Relaxed crystal structures

NiP2 (C2/c), relaxed in HSE06:
{"group": "C2/c", "cell": {"a": 6.467, "b": 5.57, "c": 5.597, "beta": 119.16}, "sites": [["Ni", "4c", 0.25, 0.25, 0], ["P", "8f", 0.1944, 0.1158, 0.3336]]}

PdAs2 (C2/c), relaxed in HSE06:
{"group": "C2/c", "cell": {"a": 7.17, "b": 6.174, "c": 6.199, "beta": 119.85}, "sites": [["Pd", "4c", 0.25, 0.25, 0], ["As", "8f", 0.1943, 0.1158, 0.333]]}

NiAs2 (C2/c), relaxed in HSE06:
{"group": "C2/c", "cell": {"a": 6.788, "b": 5.916, "c": 5.944, "beta": 117.51}, "sites": [["Ni", "4c", 0.25, 0.25, 0], ["As", "8f", 0.2027, 0.1082, 0.3327]]}

PtP2 (C2/c), relaxed in HSE06:
{"group": "C2/c", "cell": {"a": 6.989, "b": 5.809, "c": 5.821, "beta": 121.49}, "sites": [["Pt", "4c", 0.25, 0.25, 0], ["P", "8f", 0.1837, 0.1245, 0.3318]]}

PtAs2 (C2/c), relaxed in HSE06:
{"group": "C2/c", "cell": {"a": 7.315, "b": 6.137, "c": 6.156, "beta": 119.85}, "sites": [["Pt", "4c", 0.25, 0.25, 0], ["As", "8f", 0.1908, 0.1166, 0.3306]]}
